Relaxed point defects in YHI2 (P63/mmc)

Each is one defect in a periodic cell, named by the atoms that it adds and removes. Nearby atoms may have rearranged, and its site needn't be the most stable one. Unless it was free, the lattice is the bulk crystal's, which may come from another functional.

H in place of one Y atom (H15I28Y13, charge -2), relaxed in r2SCAN+rVV10:
56
Lattice="7.9698 6.902 0 -1.9924 10.3531 0 0 0 15.4533" pbc="T T T"
I 3.937 4.552 1.627
I -0.016 4.657 1.633
I 2.023 8.024 1.625
I 5.993 8.049 1.719
I -0.023 11.474 1.724
I 3.971 11.507 1.675
I 5.954 14.961 1.739
Y 4.008 6.845 3.744
H -0.025 2.602 3.818
Y 1.926 3.447 3.764
H 5.685 5.583 3.817
H 1.986 5.741 3.783
Y -0.022 6.952 3.804
H 0.285 9.04 3.832
H 4.017 9.165 3.807
Y 1.965 10.302 3.758
Y 5.994 10.364 3.762
H 1.942 12.62 3.827
H 5.965 12.636 3.81
Y 3.965 13.832 3.81
H -0.034 0.901 5.718
I 6.061 8.053 5.923
I -0.11 11.458 5.921
I 3.937 11.47 5.929
I 5.955 14.91 5.949
I 3.911 4.548 5.966
I -0.014 4.654 5.965
I 2.104 8.023 5.966
I 0.01 2.288 9.464
I 2 5.736 9.462
I 5.985 5.735 9.462
I 0.007 9.182 9.462
I 3.996 9.188 9.465
I 1.998 12.636 9.462
I 5.986 12.638 9.464
Y 2.009 3.433 11.578
H 0.007 4.59 11.577
H 3.993 4.589 11.575
Y 0.014 6.883 11.576
Y 4.001 6.883 11.576
H 2 8.042 11.575
H 5.986 8.04 11.575
Y -1.977 10.333 11.581
Y 2.007 10.331 11.579
Y 5.992 10.338 11.582
H 0.006 11.492 11.575
H 3.99 11.492 11.577
Y 4.001 13.784 11.578
H 5.984 14.944 11.576
I 0.013 2.286 13.688
I 2.003 5.735 13.681
I 5.985 5.738 13.688
I 0.007 9.184 13.689
I 3.997 9.183 13.686
I 1.998 12.635 13.684
I 5.988 12.643 13.688

H in place of one Y atom (H15I28Y13, charge -1, atomic moments summing to 0.7 μB), relaxed in r2SCAN+rVV10:
56
Lattice="7.9698 6.902 0 -1.9924 10.3531 0 0 0 15.4533" pbc="T T T"
I -0.038 4.666 1.646
I 2.023 8.018 1.64
I 3.963 4.563 1.665
I -0.045 11.484 1.735
I 3.972 11.478 1.682
I 5.955 14.959 1.747
I 6.013 8.035 1.766
H -0.023 2.613 3.798
Y 1.957 3.458 3.761
H 5.734 5.577 3.8
H 1.995 5.743 3.787
Y -0.017 6.944 3.816
Y 3.991 6.883 3.765
H 0.265 9.03 3.823
H 4.005 9.168 3.821
Y 1.943 10.294 3.759
Y 5.978 10.363 3.782
H 1.94 12.621 3.823
H 5.959 12.631 3.81
Y 4.002 13.781 3.811
H -0.005 0.944 5.754
I 3.949 4.564 5.927
I 6.055 8.057 5.94
I -0.11 11.472 5.934
I 3.921 11.462 5.93
I 5.951 14.923 5.915
I -0.022 4.646 5.957
I 2.076 8.021 5.969
I 0.004 2.287 9.463
I 1.998 5.734 9.456
I 5.985 5.733 9.458
I 0.005 9.185 9.462
I 3.996 9.189 9.465
I 1.996 12.635 9.457
I 5.98 12.641 9.461
Y 2.007 3.43 11.572
H 0.009 4.588 11.571
H 3.992 4.587 11.57
Y 0.012 6.883 11.569
Y 4.002 6.882 11.569
H 2 8.038 11.571
H 5.987 8.038 11.571
Y -1.978 10.333 11.576
Y 2.007 10.331 11.575
Y 5.991 10.338 11.575
H 0.008 11.489 11.571
H 3.989 11.49 11.574
Y 3.998 13.783 11.572
H 5.983 14.943 11.573
I 0.006 2.286 13.681
I 2 5.734 13.67
I 5.982 5.735 13.68
I 0.008 9.184 13.682
I 3.998 9.181 13.679
I 1.997 12.635 13.678
I 5.983 12.643 13.676

Y in place of one I atom (H14I27Y15, charge +2), relaxed in r2SCAN+rVV10:
56
Lattice="7.9698 6.902 0 -1.9924 10.3531 0 0 0 15.4533" pbc="T T T"
I 0.03 4.623 1.791
I 4.021 4.62 1.788
I 2.029 8.071 1.768
I 5.997 8.067 1.794
I 0.021 11.523 1.785
I 4.03 11.528 1.776
I 5.996 14.979 1.783
Y 2.03 3.481 3.848
Y 2.058 10.365 3.844
H 0.047 2.333 3.943
H 1.992 5.759 3.92
H 5.995 5.786 3.929
Y 3.997 6.916 3.897
Y 7.962 6.92 3.874
Y 0.024 6.975 3.854
H 4.036 9.206 3.899
H 0.034 9.264 3.908
Y 5.989 10.365 3.875
H 1.991 12.656 3.921
H 6.046 12.657 3.923
Y 4.01 13.818 3.901
I 3.994 4.615 6.022
I 2.02 8.082 5.992
I 4.004 11.51 5.998
I 6.007 14.973 5.996
I -0.015 4.648 6.079
I 6.045 8.094 6.094
I 0.029 11.472 6.073
Y 0.913 2.828 8.398
I 1.869 5.628 9.388
I -0.088 9.223 9.438
I 1.832 12.616 9.386
I 5.933 12.561 9.436
I 5.939 5.727 9.471
I 3.96 9.13 9.462
H 1.915 7.959 11.508
H 6.001 8.047 11.51
H 3.853 11.507 11.514
H -0.044 4.529 11.559
H 3.925 4.554 11.563
Y 3.959 6.844 11.599
Y -0.088 6.861 11.608
Y 7.942 6.92 11.607
Y 1.939 10.292 11.587
Y 5.988 10.285 11.584
H -0.069 11.501 11.566
Y 3.944 13.772 11.605
H 5.919 14.885 11.566
Y 1.909 3.392 11.782
I 5.929 5.718 13.692
I 1.929 5.761 13.731
I -0.045 9.163 13.693
I 3.939 9.154 13.657
I 1.972 12.59 13.732
I 5.917 12.606 13.689
I -0.078 2.251 13.786

Y in place of one I atom (H14I27Y15, charge +4), loosely relaxed in r2SCAN+rVV10:
56
Lattice="7.9698 6.902 0 -1.9924 10.3531 0 0 0 15.4533" pbc="T T T"
I 4.069 4.647 1.842
I 2.078 8.113 1.811
I 4.08 11.568 1.842
I 6.045 15.023 1.844
I 0.08 4.657 1.863
I 6.07 8.114 1.87
I 0.077 11.569 1.865
Y 2.085 3.521 3.937
Y 4.024 6.938 3.917
Y 0.075 7.015 3.907
Y 2.115 10.396 3.914
H 2.032 5.787 3.987
H 6.053 5.881 4.035
H 4.129 9.217 4.01
H 0.09 9.316 3.994
Y -1.915 10.405 3.956
Y 6.049 10.424 3.951
H 2.037 12.68 4.01
H 6.11 12.686 4.01
Y 4.065 13.864 3.964
H 0.083 2.355 4.068
I 4.064 4.674 6.078
I 2.078 8.112 6.057
I 4.056 11.559 6.077
I 6.073 15.004 6.074
I 0.078 4.668 6.23
I 0.082 11.574 6.242
I 6.166 8.167 6.369
Y 0.236 2.484 8.364
I 4.023 9.112 9.416
I 1.845 5.639 9.477
I 5.934 5.692 9.452
I -0.033 9.236 9.489
I 1.885 12.566 9.501
I 5.947 12.614 9.535
H 0.838 1.581 10.37
H -0.234 3.379 10.385
H 1.985 7.996 11.539
H 5.993 8.042 11.491
Y 1.978 3.421 11.592
H 3.93 4.551 11.565
Y 3.954 6.811 11.592
Y 7.807 6.782 11.622
Y -0.077 7.07 11.601
Y 2.136 10.202 11.592
Y 5.824 10.275 11.623
H 3.938 11.439 11.581
Y 3.941 13.754 11.622
H 5.899 14.937 11.602
I -0.015 2.279 13.601
I 1.857 5.695 13.618
I 1.91 12.556 13.632
I 5.889 5.682 13.737
I 3.972 9.088 13.747
I -0.025 9.289 13.665
I 5.996 12.601 13.655

Y in place of one I atom (H14I27Y15, charge +3, atomic moments summing to 0.5 μB), relaxed in r2SCAN+rVV10:
56
Lattice="7.9698 6.902 0 -1.9924 10.3531 0 0 0 15.4533" pbc="T T T"
I 5.792 7.939 1.738
I 1.808 7.954 1.734
I 3.81 11.406 1.73
I -0.175 4.512 1.764
I 3.805 4.497 1.761
I -0.186 11.402 1.762
I 5.795 14.853 1.759
Y 1.802 3.35 3.794
Y 3.772 6.824 3.828
Y 7.728 6.789 3.833
Y -0.176 6.852 3.838
H 3.799 9.095 3.825
Y 1.837 10.243 3.816
Y 5.761 10.223 3.815
Y 3.817 13.668 3.843
H -0.156 2.216 3.908
H 1.796 5.611 3.913
H 5.745 5.613 3.894
H -0.19 9.148 3.888
H 5.839 12.53 3.888
H 1.767 12.552 3.912
I 5.767 7.939 5.963
I 1.821 7.969 5.968
I 3.809 11.385 5.961
I 5.791 14.848 5.969
I -0.26 4.52 6.084
I 3.808 4.499 6.088
I -0.201 11.316 6.086
Y 1.705 3.283 7.97
I 2.104 5.872 9.447
I 6.147 5.855 9.524
I 0.102 9.292 9.521
I 4.165 9.261 9.516
I 2.157 12.697 9.458
I 6.11 12.704 9.527
H 0.146 4.565 11.532
H 6.238 8.198 11.532
H 0.052 11.641 11.535
H 4.118 4.67 11.589
Y 4.162 6.972 11.648
H 2.124 8.09 11.592
Y 2.13 10.382 11.642
H 4.08 11.593 11.613
Y 2.147 3.532 11.749
Y 0.113 6.97 11.666
Y -1.838 10.39 11.698
Y 6.086 10.454 11.683
Y 4.144 13.896 11.673
H 6.114 15.014 11.663
I 2.118 5.844 13.748
I 0.151 9.263 13.75
I 4.112 9.251 13.729
I 2.134 12.695 13.744
I 0.115 2.368 13.766
I 6.096 5.825 13.756
I 6.108 12.729 13.761

Y in place of one I atom (H14I27Y15, charge +1, atomic moments summing to 0.7 μB), relaxed in r2SCAN+rVV10:
56
Lattice="7.9698 6.902 0 -1.9924 10.3531 0 0 0 15.4533" pbc="T T T"
I 0.026 4.621 1.801
I 4.009 4.618 1.791
I 2.017 8.07 1.78
I 5.989 8.069 1.798
I 0.013 11.517 1.799
I 4.019 11.525 1.786
I 5.996 14.971 1.789
H 0.028 2.324 3.941
Y 2.02 3.476 3.878
H 1.986 5.76 3.93
H 5.997 5.783 3.924
Y 3.991 6.917 3.901
Y 7.962 6.919 3.89
Y 0.018 6.956 3.88
H 4.023 9.209 3.913
H 0.025 9.253 3.926
Y 2.035 10.367 3.874
Y 5.986 10.366 3.892
H 1.987 12.655 3.928
H 6.035 12.658 3.935
Y 4.004 13.82 3.902
I 4.006 4.62 6.005
I 2.01 8.08 6.001
I 4.001 11.512 6.002
I 6.003 14.968 6.002
I 0.011 4.611 6.078
I 6.017 8.08 6.069
I -0.002 11.51 6.076
Y 0.773 2.758 8.644
I 1.894 5.667 9.388
I -0.082 9.236 9.427
I 1.869 12.621 9.385
I 5.95 12.553 9.414
I 5.95 5.725 9.456
I 3.963 9.133 9.454
H -0.031 4.527 11.511
H 1.926 7.983 11.502
H 5.97 8.025 11.515
H -0.06 11.505 11.528
H 3.87 11.51 11.501
H 5.927 14.87 11.534
H 3.965 4.574 11.56
Y 3.964 6.845 11.59
Y -0.069 6.865 11.579
Y 7.93 6.95 11.589
Y 1.954 10.318 11.566
Y 6.013 10.257 11.552
Y 3.954 13.769 11.582
Y 1.935 3.399 11.736
I 3.944 9.158 13.649
I 5.94 5.712 13.692
I 1.936 5.77 13.715
I -0.034 9.178 13.666
I 1.99 12.593 13.723
I 5.936 12.608 13.665
I -0.06 2.263 13.781

Y in place of one I atom (H14I27Y15, charge -1, atomic moments summing to 1.9 μB), loosely relaxed in r2SCAN+rVV10:
56
Lattice="7.9698 6.902 0 -1.9924 10.3531 0 0 0 15.4533" pbc="T T T"
I -0.014 11.551 1.624
I -0.004 4.64 1.78
I 3.953 4.636 1.772
I 1.975 8.116 1.759
I 5.988 8.08 1.776
I 3.947 11.552 1.771
I 5.965 15.003 1.781
Y 0.102 0.11 3.875
H -0.002 2.331 3.906
Y 1.968 3.386 3.884
H 1.951 5.824 3.89
H 5.937 5.801 3.898
Y -0.006 6.947 3.872
Y 3.942 6.952 3.862
H 4.051 9.211 3.899
H -0.013 9.278 3.899
Y 5.938 10.405 3.87
Y 1.85 10.463 3.865
H 1.941 12.683 3.901
H 5.965 12.705 3.888
Y 3.95 13.871 3.879
I -0.021 4.639 6.016
I 3.956 4.649 5.991
I 1.97 8.125 5.991
I 5.973 8.107 6.034
I 3.937 11.553 5.985
I 5.969 15.001 5.981
I -0.102 11.613 6.254
Y -0.224 1.639 8.86
I 1.993 5.718 9.445
I 6.06 5.789 9.397
I 4.072 9.154 9.427
I -0.012 9.271 9.448
I 6.018 12.615 9.447
I 2.032 12.643 9.457
Y 1.916 3.323 11.522
H 0.017 4.545 11.527
H 4.105 4.62 11.532
H 2.011 8.046 11.53
H 6.044 8.014 11.524
Y 0.017 6.857 11.581
Y 4.029 6.855 11.583
Y 2.045 10.343 11.589
Y 6.084 10.271 11.579
H 0.025 11.452 11.571
H 3.985 11.497 11.568
Y 4.029 13.764 11.592
H 6.003 14.895 11.593
Y -1.947 10.345 11.746
I 2.008 5.7 13.651
I 5.971 5.707 13.745
I 0.091 9.143 13.73
I 4.017 9.158 13.678
I 2.009 12.642 13.669
I 6.009 12.626 13.702
I 0.023 2.289 13.798

Y in place of one H atom (H13I28Y15, charge +2), loosely relaxed in r2SCAN+rVV10:
56
Lattice="7.9698 6.902 0 -1.9924 10.3531 0 0 0 15.4533" pbc="T T T"
Y -0.054 2.28 1.024
I 0.01 5.005 1.717
I 5.562 7.832 1.693
I 0.356 11.337 1.704
I 3.95 4.563 1.847
I 4.043 11.494 1.838
I 5.949 15.017 1.842
I 1.958 8.06 1.933
Y 2.028 3.472 3.967
H 1.949 5.748 4
H 5.934 5.754 3.964
H -0.008 9.236 3.999
H 3.989 9.179 3.997
Y 5.916 10.393 3.988
H 2.003 12.626 3.955
H 5.986 12.69 3.964
Y 3.971 13.811 3.976
Y 5.948 17.207 3.984
Y 3.891 6.849 4.088
Y -0.044 6.994 4.086
Y 2.064 10.338 4.074
I -0.005 4.563 6.013
I 5.995 8.067 6.017
I -0.041 11.527 6.008
I 3.979 4.581 6.109
I 1.975 8.062 6.149
I 3.997 11.531 6.117
I 5.941 14.965 6.119
I 0.007 2.29 9.438
I 5.976 5.748 9.438
I 2.006 5.762 9.446
I 0.019 9.195 9.443
I 3.991 9.193 9.444
I 2.006 12.627 9.434
I 5.997 12.668 9.436
Y 2.064 3.474 11.48
H 0.011 4.58 11.549
H 4.011 4.603 11.527
H 6.003 8.06 11.55
Y -1.973 10.285 11.484
Y 5.948 10.38 11.482
H -0.001 11.505 11.547
H 3.99 11.505 11.525
Y 4.001 13.794 11.533
H 5.995 14.935 11.528
Y 0.028 6.885 11.557
Y 4.012 6.906 11.557
H 2.006 8.053 11.558
Y 2.001 10.342 11.556
I 0.021 2.295 13.547
I 2.022 5.743 13.672
I 6.008 5.74 13.661
I -0.001 9.189 13.675
I 4.002 9.221 13.669
I 5.977 12.641 13.664
I 2.002 12.662 13.659

Y in place of one H atom (H13I28Y15, charge +4), loosely relaxed in r2SCAN+rVV10:
56
Lattice="7.9698 6.902 0 -1.9924 10.3531 0 0 0 15.4533" pbc="T T T"
Y 0.001 2.304 0.495
I 4.005 4.636 1.906
I 3.941 11.487 1.893
I 6.004 14.917 1.908
I 0.008 4.735 1.966
I 5.862 7.991 1.969
I 1.993 8.051 1.98
I 0.12 11.427 1.95
H 5.967 5.707 4.036
H 2.028 12.657 4.035
H 5.963 12.674 4.039
Y 3.981 13.789 4.034
Y 2.23 3.573 4.122
H 2.014 5.76 4.081
H 0.008 9.177 4.076
H 3.963 9.207 4.082
Y 2.033 10.308 4.149
Y 5.742 10.494 4.127
Y 5.969 16.991 4.122
Y 3.919 6.895 4.155
Y 0.019 6.956 4.156
I 0.005 4.511 6.043
I 6.052 8.101 6.04
I -0.069 11.543 6.04
I 4.05 4.624 6.202
I 1.991 8.056 6.218
I 3.928 11.535 6.215
I 5.969 14.887 6.199
I -0.003 2.303 9.345
I 5.941 5.741 9.369
I 2 5.794 9.36
I 0.028 9.179 9.367
I 3.946 9.187 9.365
I 2.012 12.635 9.358
I 5.981 12.69 9.361
Y 5.884 10.406 11.347
Y 2.089 3.513 11.35
Y 5.986 17.15 11.352
H -0.004 4.609 11.465
H 4.02 4.625 11.487
Y 0.021 6.878 11.509
Y 3.989 6.919 11.513
H 1.988 8.062 11.541
H 5.962 8.058 11.466
Y 1.981 10.351 11.508
H 0.004 11.503 11.46
H 3.953 11.525 11.487
Y 3.986 13.798 11.496
H 5.977 14.92 11.487
I -0.001 2.304 13.205
I 1.984 5.712 13.648
I 6.004 5.781 13.625
I -0.028 9.224 13.632
I 4.018 9.222 13.639
I 5.979 12.614 13.625
I 1.947 12.669 13.627

Y in place of one H atom (H13I28Y15, charge -2), loosely relaxed in r2SCAN+rVV10:
56
Lattice="7.9698 6.902 0 -1.9924 10.3531 0 0 0 15.4533" pbc="T T T"
I 0.935 10.997 0.807
Y 0.635 2.032 1.532
I -0.092 4.841 1.8
I 5.792 8.004 1.806
I 3.897 4.578 1.89
I 1.994 7.92 1.936
I 4.143 11.593 1.884
I 5.942 15.08 1.89
Y 1.677 10.555 3.768
H 1.891 12.729 3.911
H 5.85 5.751 4.026
H 4.03 9.123 3.954
H -0.118 9.262 3.959
Y 5.886 10.358 4.002
H 5.946 12.751 4
Y 3.925 13.854 4.001
Y 1.9 3.481 4.136
H 1.897 5.814 4.071
Y 3.891 6.907 4.079
Y 7.875 6.947 4.139
Y -0.085 6.986 4.075
I 3.845 11.521 6.026
I -0.126 4.62 6.115
I 5.886 8.111 6.142
I 1.911 8.169 6.08
I 3.96 4.625 6.179
I -0.068 11.531 6.175
I 5.906 14.951 6.171
I -0.007 2.309 9.364
I 2.01 5.754 9.41
I 6.011 5.789 9.447
I 0.02 9.205 9.431
I 4.021 9.196 9.448
I 5.998 12.6 9.409
I 2.012 12.652 9.412
Y 0.03 0.084 11.543
Y 1.961 3.418 11.47
H 0.013 4.543 11.549
H 4.028 4.648 11.487
Y 0.012 6.867 11.475
Y 4.002 6.885 11.547
H 2.023 8.026 11.521
Y 2.04 10.352 11.508
H -0.004 11.528 11.545
H 3.993 11.494 11.517
Y 4.047 13.803 11.472
H 5.996 14.885 11.488
H 6.005 8.069 11.582
Y 6.063 10.302 11.568
I -0.009 9.087 13.515
I 2.059 12.739 13.492
I 1.99 5.71 13.637
I 6.002 5.727 13.637
I 5.996 12.632 13.649
I 3.959 9.199 13.685
I -0.038 2.156 13.869

Y in place of one H atom (H13I28Y15, charge +3, atomic moments summing to 0.5 μB), loosely relaxed in r2SCAN+rVV10:
56
Lattice="7.9698 6.902 0 -1.9924 10.3531 0 0 0 15.4533" pbc="T T T"
Y -0.06 2.295 0.798
I 0.014 4.913 1.812
I 5.65 7.892 1.805
I 0.246 11.375 1.802
I 3.957 4.601 1.879
I 3.98 11.491 1.876
I 5.973 14.976 1.875
I 1.966 8.049 1.962
Y 2.094 3.514 4.028
H 1.969 5.749 4.047
H 5.95 5.747 4.005
H -0.021 9.215 4.034
H 3.973 9.198 4.04
Y 5.853 10.425 4.031
H 1.995 12.645 3.996
H 5.957 12.671 4
Y 3.967 13.817 4.002
Y 5.942 17.132 4.03
Y 3.889 6.861 4.133
Y -0.029 6.982 4.126
Y 2.035 10.321 4.113
I -0.012 4.549 6.032
I 6.004 8.083 6.034
I -0.065 11.535 6.025
I 3.98 11.531 6.141
I 3.986 4.579 6.155
I 1.971 8.056 6.199
I 5.942 14.961 6.154
I 0.013 2.289 9.408
I 5.969 5.749 9.397
I 2.016 5.775 9.408
I 0.03 9.187 9.403
I 3.986 9.189 9.402
I 2.024 12.624 9.395
I 6.004 12.669 9.397
Y 2.089 3.484 11.427
Y -1.971 10.262 11.435
Y 5.93 10.385 11.434
H 0.018 4.58 11.51
H 4.022 4.615 11.501
Y 0.03 6.888 11.532
Y 4.019 6.915 11.535
H 2.01 8.046 11.535
H 6.016 8.067 11.514
Y 2.006 10.338 11.53
H 0.002 11.506 11.505
H 3.986 11.512 11.5
Y 4.007 13.798 11.509
H 5.992 14.927 11.502
I 0.036 2.296 13.439
I 2.019 5.732 13.646
I 6.013 5.752 13.646
I 5.986 12.63 13.64
I 1.999 12.66 13.634
I -0.002 9.207 13.652
I 4.017 9.216 13.659

Y in place of one H atom (H13I28Y15, charge +1, atomic moments summing to 0.7 μB), loosely relaxed in r2SCAN+rVV10:
56
Lattice="7.9698 6.902 0 -1.9924 10.3531 0 0 0 15.4533" pbc="T T T"
Y -0.035 2.037 1.148
I 0.009 4.865 1.726
I 5.386 7.952 1.664
I 0.534 11.432 1.691
I 3.954 4.602 1.848
I 5.951 15.022 1.813
I 1.887 8.038 1.932
I 4.068 11.534 1.863
Y 2.024 3.471 3.937
Y 7.943 6.927 3.89
H 1.952 5.748 3.997
H 5.915 5.771 3.951
H -0.003 9.234 3.989
H 3.957 9.199 4.003
Y 5.942 10.383 3.953
H 2.036 12.657 3.973
H 5.973 12.696 3.963
Y 3.977 13.846 3.978
Y 3.886 6.855 4.074
Y -0.066 6.982 4.06
Y 2.045 10.336 4.068
I -0.005 4.564 6.01
I 5.989 8.07 6.01
I -0.042 11.532 6.008
I 3.966 4.583 6.12
I 4.004 11.527 6.105
I 5.936 14.973 6.118
I 1.96 8.059 6.157
I 0.015 2.288 9.449
I 2.007 5.752 9.445
I 5.987 5.75 9.436
I 0.015 9.19 9.439
I 3.994 9.192 9.439
I 2.012 12.631 9.431
I 6.004 12.655 9.432
Y 2.057 3.461 11.509
H 4.01 4.601 11.537
Y -1.968 10.3 11.514
Y 2.003 10.341 11.545
Y 5.962 10.37 11.507
H 3.994 11.502 11.532
Y 4.012 13.792 11.531
H 5.993 14.94 11.539
H 0.021 4.574 11.557
Y 0.025 6.885 11.556
Y 4.012 6.899 11.551
H 2.004 8.045 11.552
H 6.01 8.062 11.555
H 0.002 11.506 11.551
I 0.021 2.295 13.604
I 2.021 5.74 13.669
I 6.002 5.737 13.662
I 0.011 9.19 13.675
I 3.991 9.215 13.653
I 5.985 12.642 13.663
I 2.02 12.656 13.651

Y in place of one H atom (H13I28Y15, charge -1, atomic moments summing to 0.7 μB), relaxed in r2SCAN+rVV10:
56
Lattice="7.9698 6.902 0 -1.9924 10.3531 0 0 0 15.4533" pbc="T T T"
I 0.915 10.997 0.812
Y 0.575 1.938 1.592
I -0.095 4.805 1.824
I 5.721 8.014 1.771
I 3.897 4.583 1.899
I 1.98 7.911 1.935
I 4.125 11.605 1.886
I 5.936 15.075 1.898
Y 1.731 10.524 3.813
H 1.906 12.71 3.93
H 5.853 5.774 4.024
H 4.003 9.146 3.96
H -0.092 9.268 3.963
Y 5.88 10.37 3.999
H 5.946 12.752 4.013
Y 3.928 13.858 4.011
Y 1.922 3.485 4.136
H 1.898 5.809 4.074
Y 3.882 6.909 4.084
Y -0.078 6.994 4.076
Y 7.894 6.957 4.146
I 3.856 11.528 6.049
I -0.117 4.63 6.117
I 5.89 8.119 6.145
I 1.918 8.163 6.099
I 3.97 4.637 6.186
I -0.049 11.537 6.2
I 5.911 14.947 6.183
I 2.013 5.739 9.406
I 5.989 5.777 9.42
I 0.011 9.187 9.417
I 4.002 9.188 9.437
I 2.008 12.641 9.412
I 5.991 12.616 9.413
I 0.006 2.295 9.45
Y 2.033 3.452 11.501
H 0.011 4.565 11.54
H 4.003 4.633 11.494
Y 0.029 6.854 11.478
Y 4.001 6.891 11.536
H 2.028 8.029 11.516
Y -1.972 10.325 11.51
Y 2.016 10.337 11.5
Y 5.985 10.335 11.542
H 0.009 11.501 11.537
H 4.022 11.484 11.513
Y 4.024 13.811 11.464
H 5.981 14.928 11.483
H 5.991 8.054 11.568
I -0.01 9.094 13.51
I 2.08 12.719 13.5
I 2.011 5.728 13.645
I 6.002 5.74 13.639
I 5.99 12.651 13.623
I 0.04 2.281 13.692
I 3.966 9.207 13.663

One H vacancy (H31I64Y32, charge +1), relaxed in r2SCAN+rVV10:
127
Lattice="0 0 15.4533 15.9396 0 0 7.9698 13.8041 0" pbc="T T T"
I 5.97 1.154 1.746
I 9.962 1.153 1.745
I 4.042 4.639 1.715
I 7.967 4.61 1.735
I 11.891 4.637 1.714
I 13.946 8.049 1.745
I 5.981 8.053 1.735
I 9.954 8.052 1.735
I 17.93 8.051 1.744
I 7.968 11.437 1.716
I 11.95 11.508 1.746
I 19.924 11.51 1.745
I 15.938 11.505 1.751
I 1.936 1.184 1.861
I 14.001 1.185 1.861
I 15.937 4.539 1.861
Y 7.966 -0.001 3.864
H 4.042 2.336 3.863
H 7.968 2.301 3.864
H 11.892 2.335 3.863
Y 6.016 3.458 3.863
Y 9.916 3.457 3.863
Y 2.204 3.578 3.864
Y 13.727 3.575 3.863
H 5.986 5.76 3.864
H 9.951 5.759 3.864
H 13.889 5.786 3.863
H 17.99 5.79 3.864
Y 4.008 6.939 3.863
Y 7.967 6.904 3.863
Y 11.926 6.937 3.863
Y 15.937 6.939 3.863
H 7.968 9.194 3.863
H 11.954 9.203 3.863
H 15.938 9.215 3.863
H 19.923 9.205 3.864
Y 5.957 10.318 3.863
Y 9.976 10.316 3.864
Y 13.945 10.354 3.864
Y 17.928 10.355 3.863
H 9.963 12.586 3.863
H 13.956 12.65 3.864
H 17.92 12.649 3.864
H 21.914 12.589 3.863
Y 7.969 13.559 3.864
Y 11.982 13.788 3.865
Y 19.89 13.789 3.863
I 1.936 1.185 5.866
I 14 1.185 5.865
I 15.937 4.54 5.866
I 5.971 1.155 5.982
I 9.965 1.154 5.982
I 4.044 4.639 6.011
I 7.968 4.61 5.992
I 11.891 4.638 6.012
I 13.946 8.048 5.981
I 5.982 8.052 5.991
I 9.954 8.051 5.992
I 17.93 8.05 5.982
I 7.968 11.437 6.012
I 11.95 11.507 5.982
I 15.939 11.504 5.976
I 19.925 11.51 5.982
I 3.983 2.298 9.468
I 7.97 2.297 9.472
I 11.958 2.298 9.468
I 15.94 2.3 9.47
I 13.95 5.749 9.468
I 17.929 5.749 9.468
I 5.977 5.75 9.475
I 9.963 5.75 9.476
I 7.971 9.202 9.476
I 11.957 9.203 9.472
I 15.941 9.201 9.472
I 19.923 9.203 9.471
I 9.963 12.655 9.468
I 13.948 12.653 9.472
I 17.933 12.652 9.472
I 21.917 12.656 9.468
Y 3.987 -0.001 11.59
Y 11.955 -0.001 11.59
H 1.99 1.151 11.59
H 5.975 1.15 11.59
H 9.965 1.15 11.59
H 13.949 1.151 11.59
Y 5.979 3.447 11.59
Y 9.964 3.447 11.59
Y 1.995 3.451 11.59
Y 13.948 3.45 11.59
H 3.985 4.601 11.59
H 7.97 4.6 11.59
H 11.955 4.601 11.59
H 15.939 4.598 11.59
Y 3.984 6.903 11.59
Y 7.971 6.901 11.59
Y 11.96 6.903 11.59
Y 15.941 6.902 11.59
H 13.948 8.049 11.59
H 17.931 8.049 11.59
H 5.977 8.052 11.59
H 9.963 8.052 11.59
Y 5.976 10.353 11.59
Y 9.967 10.353 11.59
Y 13.951 10.353 11.59
Y 17.933 10.353 11.59
H 7.97 11.503 11.59
H 11.953 11.504 11.59
H 15.94 11.502 11.59
H 19.927 11.505 11.59
Y 7.972 13.803 11.59
Y 15.941 13.801 11.59
I 3.983 2.298 13.712
I 7.97 2.297 13.709
I 11.958 2.298 13.712
I 15.94 2.3 13.71
I 13.95 5.749 13.713
I 17.93 5.749 13.712
I 5.978 5.751 13.705
I 9.963 5.75 13.704
I 7.97 9.202 13.705
I 11.958 9.203 13.709
I 15.941 9.201 13.708
I 19.923 9.203 13.709
I 9.963 12.656 13.712
I 13.948 12.653 13.708
I 17.933 12.652 13.708
I 21.917 12.656 13.712
